Relaxed structures from a DFT study of the C vacancy at the C core of the basal 90° Shockley partial in SiC (P63mc)

They can include metastable forms and reference structures, such as a clean host or a free molecule. Learned potentials proposed many of the starting structures, and made any amorphous part.

The defect in the dipole's cell (C447Si448, charge -2), relaxed in r2SCAN:
895
Lattice="19.5527 -20.1928 -1.5565 17.7566 20.1928 1.5522 0 0 12.3107" pbc="T T T"
C 8.899 -5.507 -0.061
C 17.579 -17.965 -0.02
Si 19.373 -17.342 -0.017
C 19.454 -15.448 -0.015
Si 15.939 -14.798 -0.015
Si 21.245 -14.822 -0.015
C 15.97 -12.909 -0.013
C 21.283 -12.918 -0.013
Si 14.206 -12.279 -0.013
Si 19.513 -12.288 -0.013
Si 24.853 -12.307 -0.016
C 14.206 -10.409 -0.013
C 19.521 -10.396 -0.011
C 24.866 -10.393 -0.011
Si 12.43 -9.796 -0.015
Si 17.743 -9.767 -0.011
Si 23.085 -9.753 -0.011
Si 28.434 -9.76 -0.012
C 12.417 -7.93 -0.02
C 17.723 -7.876 -0.009
C 23.077 -7.842 -0.008
C 28.445 -7.828 -0.007
Si 8.889 -7.347 -0.033
Si 14.172 -7.289 -0.01
Si 19.489 -7.24 -0.008
Si 24.859 -7.196 -0.007
Si 30.238 -7.206 -0.016
C 14.137 -5.419 -0.005
C 19.438 -5.351 -0.006
C 24.831 -5.283 -0.002
C 30.265 -5.287 -0.022
Si 10.653 -4.885 -0.022
Si 5.428 -4.793 -0.024
Si 15.872 -4.749 -0.004
Si 21.2 -4.705 -0.007
Si 32.087 -4.69 -0.014
Si 26.62 -4.617 0.031
C 10.687 -3.067 -0.018
C 5.506 -2.908 -0.021
C 15.773 -2.86 0.006
C 21.086 -2.81 -0.009
C 32.168 -2.784 -0.021
Si 13.973 -2.257 0.009
Si 3.806 -2.228 -0.006
Si 19.261 -2.198 -0.002
Si 24.64 -2.115 0.013
Si 30.38 -2.108 -0.032
C 13.713 -0.374 0.043
C 4.023 -0.336 0.021
C 19.049 -0.313 0.001
C 36.014 -0.303 -0.013
Si 5.886 0.254 0.049
C 26.565 -2.682 0.091
Si 11.828 0.199 0.103
Si 27.167 0.536 0.371
C 8.128 -2.993 1.363
Si 25.075 0.535 1.404
C 20.231 -17.977 1.524
C 22.118 -15.46 1.526
C 16.805 -15.434 1.523
Si 18.585 -14.809 1.523
Si 23.921 -14.846 1.523
C 13.325 -12.888 1.526
C 18.623 -12.913 1.525
C 23.952 -12.93 1.525
Si 16.857 -12.283 1.525
Si 22.179 -12.293 1.526
C 11.55 -10.418 1.526
C 16.861 -10.402 1.526
C 22.191 -10.39 1.528
C 27.54 -10.402 1.527
Si 9.773 -9.809 1.524
Si 15.084 -9.78 1.527
Si 20.409 -9.761 1.528
Si 25.761 -9.751 1.528
C 9.768 -7.951 1.512
C 15.066 -7.901 1.527
C 20.393 -7.861 1.53
C 25.764 -7.827 1.531
Si 11.533 -7.333 1.523
Si 16.824 -7.258 1.53
Si 22.167 -7.223 1.531
Si 27.551 -7.186 1.536
C 11.518 -5.486 1.525
C 6.276 -5.443 1.509
C 16.775 -5.375 1.533
C 22.12 -5.329 1.532
C 27.559 -5.265 1.547
Si 8.054 -4.84 1.456
Si 13.24 -4.792 1.53
Si 18.525 -4.726 1.533
Si 23.892 -4.674 1.534
Si 29.388 -4.655 1.532
C 2.903 -2.861 1.53
C 13.171 -2.909 1.545
C 18.412 -2.834 1.537
C 23.775 -2.78 1.536
C 29.457 -2.758 1.531
Si 6.452 -2.278 1.49
Si 11.381 -2.321 1.535
Si 16.602 -2.218 1.544
Si 21.936 -2.174 1.534
Si 33.124 -2.174 1.522
C 1.352 -0.312 1.539
C 21.689 -0.292 1.532
C 33.363 -0.281 1.496
Si 3.171 0.305 1.546
Si 19.885 0.327 1.542
Si 35.167 0.335 1.517
Si 29.927 0.393 1.521
C 8.855 2.028 1.525
C 3.351 2.201 1.541
C 19.718 2.22 1.544
Si 5.183 2.801 1.538
Si 21.461 2.865 1.541
Si 31.858 2.891 1.54
C 10.653 4.622 1.55
C 5.244 4.707 1.536
C 16.056 4.706 1.547
C 21.391 4.749 1.546
C 31.92 4.776 1.54
Si 7.056 5.307 1.523
Si 12.438 5.286 1.549
Si 17.825 5.351 1.545
Si 28.423 5.455 1.546
C 7.075 7.236 1.535
C 12.432 7.213 1.547
C 17.793 7.248 1.544
C 23.116 7.282 1.547
C 28.424 7.317 1.541
Si 10.648 7.848 1.544
Si 16.006 7.864 1.545
Si 21.339 7.889 1.544
Si 26.649 7.915 1.547
C 10.658 9.773 1.545
C 16.007 9.762 1.544
C 21.33 9.766 1.542
C 26.644 9.771 1.538
Si 14.23 10.399 1.545
Si 19.561 10.399 1.542
Si 24.869 10.387 1.539
C 14.255 12.308 1.546
C 19.578 12.29 1.541
C 24.87 12.25 1.532
Si 16.046 12.93 1.544
Si 21.357 12.908 1.537
C 16.103 14.825 1.544
C 21.401 14.788 1.536
Si 17.904 15.453 1.543
C 18.013 17.349 1.546
Si 16.267 17.995 1.545
Si 27.663 -2.093 1.606
C 10.998 -0.472 1.625
C 6.756 -0.411 1.571
C 16.373 -0.334 1.56
Si 14.525 0.269 1.583
C 14.359 2.168 1.56
C 30.082 2.286 1.556
C 24.907 2.386 1.551
Si 10.665 2.672 1.551
Si 16.129 2.811 1.551
Si 26.659 2.99 1.601
C 26.662 4.844 1.573
Si 23.141 5.404 1.551
C 28.156 -0.24 1.735
Si 8.772 0.006 2.057
Si 8.909 -2.329 2.917
Si 8.888 -7.334 3.044
C 8.891 -5.483 3.02
Si 5.441 -4.783 3.049
C 5.543 -2.899 3.041
Si 24.682 -2.118 3.044
C 24.407 -0.237 3.001
C 30.821 -0.249 3.011
Si 22.548 0.361 3.05
Si 32.566 0.359 3.047
Si 7.923 2.755 3.033
C 17.574 -17.964 3.059
Si 19.369 -17.341 3.061
C 19.451 -15.446 3.062
Si 15.949 -14.784 3.063
Si 21.242 -14.821 3.063
C 15.977 -12.901 3.065
C 21.282 -12.917 3.064
Si 14.208 -12.281 3.067
Si 19.511 -12.288 3.065
Si 24.853 -12.303 3.063
C 14.208 -10.412 3.066
C 19.52 -10.395 3.067
C 24.865 -10.39 3.067
Si 12.432 -9.8 3.064
Si 17.742 -9.768 3.067
Si 23.084 -9.752 3.067
Si 28.434 -9.757 3.069
C 12.422 -7.937 3.061
C 17.722 -7.877 3.068
C 23.077 -7.841 3.069
C 28.444 -7.826 3.076
Si 14.173 -7.288 3.064
Si 19.488 -7.241 3.069
Si 24.86 -7.196 3.07
Si 30.238 -7.205 3.076
C 14.138 -5.416 3.066
C 19.437 -5.353 3.072
C 24.833 -5.286 3.07
C 30.266 -5.287 3.083
Si 10.639 -4.857 3.055
Si 15.872 -4.749 3.072
Si 21.198 -4.707 3.071
Si 32.094 -4.697 3.072
Si 26.624 -4.619 3.076
C 10.633 -3.004 3.074
C 15.772 -2.858 3.081
C 21.08 -2.815 3.072
C 32.187 -2.802 3.074
C 26.573 -2.686 3.078
Si 13.97 -2.254 3.087
Si 3.827 -2.227 3.058
Si 19.258 -2.199 3.075
Si 30.417 -2.112 3.067
C 13.672 -0.378 3.141
C 4.025 -0.333 3.075
C 19.038 -0.316 3.073
C 36.005 -0.301 3.066
Si 0.514 0.323 3.08
Si 5.87 0.265 3.066
Si 17.229 0.307 3.085
C 11.628 2.1 3.11
C 6.064 2.168 3.072
C 17.06 2.202 3.085
C 22.349 2.247 3.082
C 32.71 2.253 3.072
C 27.524 2.374 3.147
Si 2.491 2.833 3.083
Si 13.418 2.762 3.099
Si 18.812 2.841 3.081
Si 24.065 2.93 3.101
Si 34.486 2.869 3.07
Si 29.275 2.996 3.091
C 7.94 4.677 3.06
C 13.361 4.671 3.089
C 18.734 4.729 3.082
C 24.026 4.8 3.101
C 29.298 4.847 3.081
Si 9.748 5.278 3.08
Si 15.14 5.325 3.086
Si 20.493 5.374 3.083
Si 25.779 5.444 3.106
Si 31.069 5.433 3.079
C 9.755 7.215 3.084
C 15.116 7.234 3.084
C 20.46 7.262 3.083
C 25.767 7.308 3.09
Si 7.976 7.866 3.078
Si 13.326 7.853 3.084
Si 18.679 7.878 3.082
Si 23.992 7.906 3.085
Si 29.309 7.915 3.081
C 13.331 9.765 3.084
C 18.673 9.766 3.081
C 23.984 9.769 3.078
Si 11.553 10.418 3.084
Si 16.9 10.399 3.082
Si 22.215 10.398 3.079
C 11.572 12.345 3.086
C 16.924 12.299 3.082
C 22.225 12.277 3.075
Si 18.708 12.923 3.08
Si 24.003 12.885 3.07
Si 13.371 12.951 3.083
C 18.764 14.812 3.08
C 13.417 14.852 3.083
Si 20.556 15.44 3.076
Si 15.231 15.468 3.083
C 15.335 17.366 3.082
Si 18.928 17.984 3.085
Si 11.744 0.188 3.173
Si 27.875 0.563 3.442
Si 8.441 0.32 4.348
C 8.098 -2.999 4.506
Si 29.97 0.538 4.47
C 20.23 -17.976 4.597
Si 22.04 -17.357 4.599
C 22.116 -15.458 4.6
C 16.803 -15.436 4.602
Si 18.584 -14.81 4.602
Si 23.918 -14.842 4.6
C 13.321 -12.895 4.605
C 18.622 -12.913 4.604
C 23.951 -12.928 4.602
Si 16.857 -12.283 4.605
Si 22.178 -12.291 4.603
C 11.55 -10.417 4.603
C 16.861 -10.401 4.606
C 22.19 -10.389 4.605
C 27.539 -10.4 4.606
Si 9.773 -9.807 4.599
Si 15.084 -9.778 4.605
Si 20.409 -9.759 4.606
Si 25.761 -9.748 4.607
C 9.768 -7.949 4.586
C 15.065 -7.898 4.605
C 20.394 -7.859 4.607
C 25.762 -7.824 4.61
Si 11.534 -7.332 4.595
Si 16.824 -7.258 4.607
Si 22.17 -7.22 4.608
Si 27.546 -7.176 4.615
C 11.521 -5.48 4.593
C 6.273 -5.45 4.586
C 16.775 -5.375 4.611
C 22.127 -5.323 4.609
C 27.537 -5.241 4.626
Si 8.044 -4.852 4.558
Si 13.253 -4.806 4.609
Si 18.525 -4.727 4.611
Si 23.904 -4.667 4.608
Si 29.343 -4.604 4.608
C 2.914 -2.855 4.6
C 13.2 -2.93 4.625
C 18.413 -2.835 4.614
C 23.81 -2.764 4.599
C 29.34 -2.63 4.603
Si 11.429 -2.383 4.633
Si 6.432 -2.271 4.583
Si 16.607 -2.219 4.618
Si 21.948 -2.172 4.603
Si 33.135 -2.175 4.604
C 6.663 -0.377 4.627
C 1.376 -0.312 4.619
C 16.397 -0.334 4.625
C 21.69 -0.292 4.58
C 33.364 -0.283 4.601
Si 3.21 0.303 4.631
Si 14.572 0.278 4.637
Si 19.884 0.327 4.601
Si 35.165 0.337 4.608
Si 25.115 0.387 4.6
C 3.366 2.198 4.624
C 8.798 2.188 4.599
C 14.385 2.175 4.628
C 19.714 2.22 4.618
C 24.954 2.284 4.633
C 30.139 2.388 4.619
Si 10.67 2.705 4.63
Si 5.202 2.794 4.624
Si 16.145 2.818 4.624
Si 21.454 2.865 4.618
Si 31.891 2.934 4.614
C 10.655 4.641 4.628
C 5.25 4.705 4.621
C 16.064 4.711 4.623
C 21.388 4.751 4.621
C 26.659 4.831 4.648
C 31.939 4.805 4.616
Si 7.058 5.316 4.612
Si 12.445 5.298 4.626
Si 17.831 5.354 4.621
Si 23.135 5.417 4.627
Si 28.423 5.445 4.63
C 7.075 7.243 4.618
C 12.435 7.221 4.625
C 17.796 7.251 4.621
C 23.112 7.29 4.624
C 28.424 7.311 4.622
Si 10.65 7.857 4.622
Si 16.009 7.868 4.621
Si 21.337 7.894 4.621
Si 26.649 7.914 4.626
C 10.658 9.778 4.623
C 16.008 9.765 4.621
C 21.33 9.77 4.618
C 26.644 9.77 4.616
Si 14.23 10.403 4.621
Si 19.561 10.402 4.619
Si 24.87 10.39 4.615
C 14.255 12.312 4.622
C 19.581 12.293 4.618
C 24.872 12.256 4.608
Si 16.047 12.932 4.621
Si 21.361 12.913 4.614
C 16.103 14.826 4.621
C 21.41 14.795 4.612
Si 17.904 15.455 4.619
C 18.013 17.352 4.622
Si 16.264 17.996 4.622
Si 27.381 -2.064 4.673
Si 26.665 2.971 4.675
C 26.891 -0.233 4.798
C 11.036 -0.551 4.852
C 9.519 -0.536 5.553
Si 8.988 -2.371 5.999
C 17.578 -17.966 6.134
Si 19.371 -17.342 6.136
C 19.453 -15.448 6.14
Si 15.939 -14.798 6.141
Si 21.243 -14.821 6.14
C 15.97 -12.909 6.142
C 21.282 -12.917 6.142
Si 14.206 -12.279 6.142
Si 19.512 -12.288 6.142
Si 24.851 -12.302 6.142
C 14.207 -10.41 6.143
C 19.521 -10.395 6.144
C 24.864 -10.389 6.145
Si 12.43 -9.797 6.143
Si 17.743 -9.767 6.144
Si 23.084 -9.751 6.145
Si 28.434 -9.757 6.146
C 12.418 -7.931 6.14
C 17.723 -7.876 6.145
C 23.077 -7.84 6.147
C 28.444 -7.826 6.149
Si 8.888 -7.343 6.123
Si 14.173 -7.288 6.146
Si 19.49 -7.24 6.147
Si 24.859 -7.195 6.149
Si 30.238 -7.205 6.14
C 8.898 -5.5 6.101
C 19.439 -5.351 6.148
C 30.265 -5.287 6.134
Si 10.653 -4.889 6.141
Si 5.432 -4.795 6.123
Si 21.202 -4.705 6.147
Si 32.087 -4.689 6.141
C 5.519 -2.914 6.113
C 21.088 -2.81 6.145
C 32.168 -2.784 6.134
Si 3.82 -2.229 6.144
Si 30.379 -2.108 6.124
C 24.229 -0.26 6.104
C 36.018 -0.303 6.138
C 30.644 -0.217 6.076
Si 0.513 0.324 6.149
Si 22.483 0.351 6.13
Si 32.5 0.37 6.119
Si 7.955 2.771 6.141
Si 24.001 12.881 6.146
C 14.139 -5.415 6.151
C 24.831 -5.283 6.153
Si 15.877 -4.751 6.152
Si 26.62 -4.616 6.187
C 10.668 -3.061 6.154
C 15.783 -2.862 6.161
C 26.565 -2.682 6.247
Si 13.993 -2.259 6.165
Si 19.265 -2.198 6.15
Si 24.64 -2.114 6.168
C 13.791 -0.37 6.191
C 4.069 -0.335 6.188
C 19.054 -0.313 6.152
Si 11.99 0.219 6.233
Si 5.953 0.254 6.22
Si 17.235 0.308 6.165
C 11.687 2.123 6.16
C 6.099 2.161 6.176
C 17.061 2.203 6.166
C 22.34 2.246 6.153
C 32.698 2.255 6.15
C 27.512 2.352 6.226
Si 13.456 2.789 6.163
Si 18.815 2.839 6.161
Si 24.059 2.934 6.155
Si 29.266 2.944 6.173
Si 34.482 2.866 6.151
C 7.947 4.688 6.16
C 13.378 4.689 6.164
C 18.735 4.729 6.161
C 24.023 4.802 6.159
C 29.291 4.816 6.167
Si 9.755 5.294 6.162
Si 15.153 5.335 6.162
Si 20.494 5.373 6.161
Si 25.778 5.442 6.18
Si 31.062 5.422 6.157
C 9.757 7.224 6.162
C 15.122 7.24 6.161
C 20.461 7.263 6.16
C 25.767 7.307 6.167
Si 7.975 7.871 6.159
Si 13.332 7.86 6.161
Si 18.68 7.879 6.16
Si 23.992 7.906 6.162
Si 29.309 7.917 6.159
C 13.335 9.768 6.161
C 18.674 9.767 6.158
C 23.985 9.771 6.156
Si 11.556 10.416 6.163
Si 16.9 10.4 6.16
Si 22.215 10.398 6.156
C 11.578 12.335 6.164
C 16.925 12.3 6.159
C 22.225 12.276 6.153
Si 13.374 12.948 6.163
Si 18.71 12.924 6.157
C 13.423 14.849 6.165
C 18.767 14.814 6.156
Si 20.56 15.442 6.152
Si 15.234 15.467 6.161
C 15.341 17.365 6.161
Si 18.936 17.985 6.159
Si 27.167 0.536 6.526
Si 9.416 0.218 7.359
Si 8.052 -4.84 7.627
C 8.113 -2.993 7.565
C 33.363 -0.282 7.649
Si 25.074 0.534 7.56
C 8.974 2.124 7.603
C 20.228 -17.978 7.676
Si 22.039 -17.36 7.678
C 22.115 -15.46 7.679
C 16.805 -15.435 7.678
Si 18.585 -14.809 7.678
Si 23.918 -14.846 7.677
C 13.325 -12.888 7.682
C 18.623 -12.913 7.68
C 23.95 -12.931 7.68
Si 16.857 -12.284 7.68
Si 22.178 -12.293 7.681
C 11.549 -10.419 7.682
C 16.862 -10.402 7.682
C 22.191 -10.39 7.683
C 27.54 -10.402 7.685
Si 9.773 -9.808 7.679
Si 15.085 -9.781 7.682
Si 20.409 -9.761 7.684
Si 25.762 -9.751 7.684
C 9.769 -7.949 7.667
C 15.068 -7.902 7.682
C 20.393 -7.861 7.686
C 25.764 -7.827 7.687
Si 11.534 -7.329 7.681
Si 16.826 -7.259 7.685
Si 22.168 -7.224 7.686
Si 27.551 -7.186 7.692
C 11.518 -5.477 7.686
C 6.272 -5.444 7.665
C 16.779 -5.376 7.688
C 22.12 -5.329 7.688
C 27.559 -5.265 7.703
Si 13.245 -4.792 7.689
Si 18.529 -4.727 7.688
Si 23.892 -4.674 7.69
Si 29.388 -4.655 7.687
C 2.901 -2.864 7.676
C 13.18 -2.904 7.701
C 18.42 -2.835 7.691
C 23.775 -2.78 7.692
C 29.457 -2.758 7.686
Si 6.405 -2.348 7.666
Si 11.399 -2.322 7.694
Si 16.615 -2.219 7.698
Si 21.936 -2.174 7.69
Si 33.125 -2.174 7.676
C 1.351 -0.314 7.687
C 16.402 -0.334 7.713
C 21.688 -0.292 7.687
Si 3.167 0.305 7.694
Si 14.582 0.281 7.739
Si 19.884 0.327 7.699
Si 35.167 0.335 7.668
Si 29.927 0.393 7.676
C 3.352 2.2 7.694
C 14.381 2.177 7.714
C 19.717 2.22 7.701
C 30.082 2.286 7.711
C 24.906 2.385 7.707
Si 5.185 2.801 7.692
Si 10.754 2.76 7.693
Si 16.145 2.819 7.707
Si 21.46 2.865 7.697
Si 31.858 2.891 7.695
C 5.244 4.709 7.694
C 10.688 4.67 7.7
C 16.064 4.713 7.703
C 21.39 4.749 7.701
C 26.661 4.844 7.728
C 31.92 4.776 7.695
Si 7.052 5.324 7.688
Si 12.465 5.316 7.704
Si 17.831 5.354 7.701
Si 23.141 5.405 7.706
Si 28.423 5.455 7.702
C 7.072 7.247 7.698
C 12.443 7.231 7.701
C 17.796 7.251 7.699
C 23.116 7.282 7.702
C 28.424 7.317 7.697
Si 10.653 7.856 7.702
Si 16.01 7.869 7.701
Si 21.34 7.89 7.699
Si 26.649 7.916 7.703
C 10.659 9.778 7.703
C 16.008 9.765 7.7
C 21.331 9.768 7.696
C 26.643 9.773 7.693
Si 14.231 10.402 7.701
Si 19.561 10.4 7.697
Si 24.869 10.39 7.693
C 14.256 12.31 7.702
C 19.579 12.291 7.696
C 24.87 12.255 7.686
Si 16.047 12.931 7.699
Si 21.358 12.909 7.692
C 16.104 14.825 7.699
C 21.404 14.789 7.689
Si 17.905 15.454 7.696
C 18.016 17.349 7.696
Si 16.268 17.995 7.697
Si 27.663 -2.093 7.762
C 6.717 -0.498 7.837
C 11.165 -0.426 7.759
Si 26.659 2.99 7.757
C 28.156 -0.24 7.891
C 8.195 -0.474 8.543
C 17.574 -17.965 9.214
Si 19.368 -17.342 9.216
C 19.451 -15.448 9.217
Si 15.949 -14.785 9.219
Si 21.241 -14.822 9.218
C 15.977 -12.901 9.22
C 21.281 -12.917 9.219
Si 14.208 -12.281 9.222
Si 19.511 -12.288 9.22
Si 24.856 -12.312 9.218
C 14.208 -10.411 9.222
C 19.521 -10.396 9.222
C 24.868 -10.395 9.222
Si 12.432 -9.799 9.22
Si 17.742 -9.768 9.222
Si 23.086 -9.755 9.223
Si 28.434 -9.759 9.225
C 12.423 -7.937 9.215
C 17.722 -7.877 9.224
C 23.078 -7.842 9.225
C 28.445 -7.827 9.232
Si 8.887 -7.337 9.201
Si 14.176 -7.29 9.218
Si 19.489 -7.241 9.225
Si 24.86 -7.197 9.226
Si 30.238 -7.205 9.233
C 8.886 -5.489 9.179
C 14.143 -5.419 9.219
C 19.437 -5.353 9.228
C 24.833 -5.286 9.226
C 30.267 -5.287 9.239
Si 5.423 -4.808 9.212
Si 10.623 -4.832 9.206
Si 15.877 -4.75 9.227
Si 21.199 -4.707 9.227
Si 32.094 -4.697 9.227
Si 26.623 -4.619 9.232
C 10.598 -2.965 9.211
C 5.502 -2.933 9.209
C 15.785 -2.86 9.232
C 21.081 -2.815 9.228
C 32.188 -2.802 9.229
C 26.573 -2.686 9.233
Si 8.853 -2.252 9.178
Si 13.992 -2.256 9.243
Si 3.798 -2.242 9.218
Si 19.26 -2.2 9.233
Si 24.681 -2.118 9.2
Si 30.417 -2.112 9.222
C 3.968 -0.344 9.24
C 19.04 -0.316 9.234
C 36.001 -0.302 9.218
C 24.407 -0.237 9.157
C 30.822 -0.25 9.166
Si 0.506 0.322 9.23
Si 22.547 0.36 9.206
Si 32.567 0.359 9.202
C 6.064 2.138 9.214
C 17.06 2.202 9.246
C 22.349 2.247 9.238
C 32.71 2.253 9.227
Si 7.944 2.713 9.159
Si 18.813 2.841 9.239
Si 34.486 2.868 9.225
Si 29.275 2.996 9.246
C 7.949 4.647 9.201
C 13.373 4.681 9.244
C 18.734 4.729 9.239
C 29.298 4.847 9.236
Si 9.754 5.276 9.236
Si 15.148 5.331 9.244
Si 20.493 5.374 9.239
Si 31.069 5.433 9.234
C 9.755 7.212 9.239
C 15.12 7.238 9.24
C 20.46 7.262 9.237
C 25.767 7.308 9.245
Si 7.976 7.866 9.238
Si 13.329 7.857 9.243
Si 18.68 7.878 9.238
Si 23.992 7.906 9.24
Si 29.309 7.915 9.237
C 13.333 9.768 9.242
C 18.673 9.766 9.236
C 23.984 9.77 9.233
Si 11.554 10.419 9.242
Si 16.9 10.399 9.238
Si 22.215 10.397 9.234
C 11.572 12.345 9.242
C 16.924 12.298 9.238
C 22.224 12.276 9.231
Si 18.707 12.922 9.235
Si 24.001 12.883 9.225
Si 13.371 12.951 9.24
C 18.763 14.811 9.234
C 13.418 14.852 9.238
Si 20.554 15.435 9.229
Si 15.231 15.467 9.237
C 15.335 17.366 9.235
Si 18.926 17.983 9.234
C 13.735 -0.372 9.285
Si 5.771 0.238 9.26
Si 11.874 0.198 9.332
Si 17.233 0.307 9.251
C 11.664 2.113 9.256
C 27.524 2.374 9.303
Si 13.441 2.776 9.257
Si 24.065 2.929 9.257
C 24.026 4.8 9.256
Si 25.778 5.444 9.262
Si 27.875 0.563 9.598
Si 8.347 0.193 10.366
Si 29.971 0.537 10.625
C 9.769 -7.952 10.74
Si 11.532 -7.325 10.745
C 6.254 -5.472 10.748
C 11.519 -5.471 10.736
Si 8.02 -4.874 10.712
C 8.029 -3.051 10.665
C 21.689 -0.292 10.737
C 8.787 2.065 10.697
C 20.229 -17.977 10.754
Si 22.04 -17.358 10.755
C 22.116 -15.46 10.755
C 16.804 -15.437 10.757
Si 18.584 -14.811 10.758
Si 23.92 -14.846 10.752
C 13.322 -12.895 10.761
C 18.623 -12.914 10.759
C 23.951 -12.932 10.755
Si 16.857 -12.283 10.76
Si 22.179 -12.293 10.758
C 11.55 -10.419 10.758
C 16.861 -10.401 10.761
C 22.191 -10.391 10.761
C 27.54 -10.407 10.76
Si 9.774 -9.809 10.754
Si 15.085 -9.778 10.76
Si 20.41 -9.76 10.761
Si 25.762 -9.752 10.761
C 15.066 -7.899 10.76
C 20.395 -7.859 10.763
C 25.763 -7.826 10.765
Si 16.824 -7.258 10.763
Si 22.17 -7.221 10.764
Si 27.547 -7.177 10.77
C 16.775 -5.375 10.767
C 22.127 -5.324 10.765
C 27.537 -5.241 10.781
Si 13.258 -4.809 10.759
Si 18.525 -4.726 10.768
Si 23.904 -4.667 10.763
Si 29.343 -4.604 10.764
C 2.899 -2.863 10.761
C 13.217 -2.945 10.766
C 18.412 -2.835 10.772
C 23.81 -2.764 10.755
C 29.34 -2.63 10.759
Si 11.448 -2.378 10.762
Si 6.387 -2.301 10.751
Si 16.605 -2.22 10.779
Si 21.947 -2.172 10.76
Si 33.135 -2.175 10.759
Si 27.381 -2.064 10.828
C 6.594 -0.407 10.795
C 1.349 -0.315 10.775
C 16.39 -0.335 10.792
C 33.364 -0.283 10.757
Si 3.166 0.302 10.791
Si 14.559 0.276 10.818
Si 19.883 0.327 10.762
Si 35.165 0.336 10.764
Si 25.115 0.387 10.755
C 3.356 2.196 10.773
C 14.377 2.173 10.796
C 19.713 2.22 10.776
C 24.954 2.284 10.788
C 30.14 2.388 10.774
Si 10.663 2.658 10.774
Si 5.195 2.789 10.77
Si 16.14 2.816 10.787
Si 21.454 2.865 10.775
Si 31.891 2.934 10.769
Si 26.665 2.971 10.83
C 10.645 4.611 10.777
C 5.248 4.697 10.769
C 16.062 4.709 10.782
C 21.388 4.75 10.777
C 26.659 4.83 10.803
C 31.94 4.805 10.771
Si 7.064 5.283 10.764
Si 12.438 5.283 10.781
Si 17.829 5.353 10.779
Si 23.135 5.417 10.782
Si 28.423 5.444 10.785
C 7.078 7.222 10.771
C 12.431 7.211 10.778
C 17.795 7.25 10.777
C 23.112 7.29 10.779
C 28.424 7.31 10.778
Si 10.648 7.848 10.78
Si 16.008 7.866 10.779
Si 21.337 7.892 10.776
Si 26.649 7.914 10.781
C 10.658 9.773 10.779
C 16.007 9.764 10.778
C 21.328 9.767 10.773
C 26.644 9.77 10.771
Si 14.23 10.402 10.779
Si 19.559 10.399 10.775
Si 24.87 10.388 10.77
C 14.255 12.311 10.779
C 19.576 12.288 10.773
C 24.87 12.253 10.764
Si 16.046 12.931 10.777
Si 21.354 12.904 10.771
C 16.102 14.825 10.775
C 21.396 14.783 10.768
Si 17.903 15.453 10.773
C 18.012 17.351 10.774
Si 16.263 17.995 10.775
C 11.098 -0.558 10.889
C 26.892 -0.233 10.953
C 9.592 -0.844 11.084
Si 9.026 -2.338 12.056
C 30.644 -0.217 12.232
C 24.23 -0.261 12.259
Si 0.506 0.323 12.311
Si 17.225 0.306 12.329
Si 22.484 0.351 12.286
Si 32.5 0.369 12.275
C 6.063 2.148 12.316
C 11.634 2.103 12.327
C 17.057 2.2 12.325
C 22.341 2.246 12.309
C 32.698 2.254 12.306
Si 7.932 2.659 12.299
Si 13.418 2.766 12.327
Si 18.812 2.838 12.318
Si 24.06 2.934 12.31
Si 29.266 2.944 12.329
Si 34.483 2.866 12.308
C 7.948 4.622 12.304
C 13.361 4.672 12.321
C 18.733 4.727 12.318
C 24.023 4.802 12.314
C 29.291 4.816 12.322
Si 9.745 5.257 12.317
Si 15.14 5.325 12.319
Si 20.493 5.372 12.317
Si 25.778 5.442 12.335
Si 31.062 5.421 12.312
C 9.754 7.203 12.317
C 15.116 7.233 12.317
C 20.46 7.262 12.316
C 25.767 7.306 12.322
Si 13.325 7.849 12.318
Si 7.977 7.86 12.311
Si 18.679 7.877 12.316
Si 23.992 7.905 12.318
Si 29.309 7.916 12.314
C 13.333 9.761 12.317
C 18.673 9.765 12.315
C 23.984 9.769 12.311
Si 11.556 10.412 12.318
Si 16.9 10.398 12.316
Si 22.212 10.392 12.312
C 11.578 12.333 12.32
C 16.923 12.298 12.316
C 22.217 12.267 12.309
Si 13.374 12.948 12.319
Si 18.707 12.922 12.313
Si 23.992 12.868 12.305
C 13.423 14.848 12.32
C 18.761 14.811 12.312
Si 20.553 15.436 12.31
Si 15.234 15.466 12.316
C 15.342 17.364 12.317
Si 18.924 17.982 12.317
C 27.512 2.352 12.382
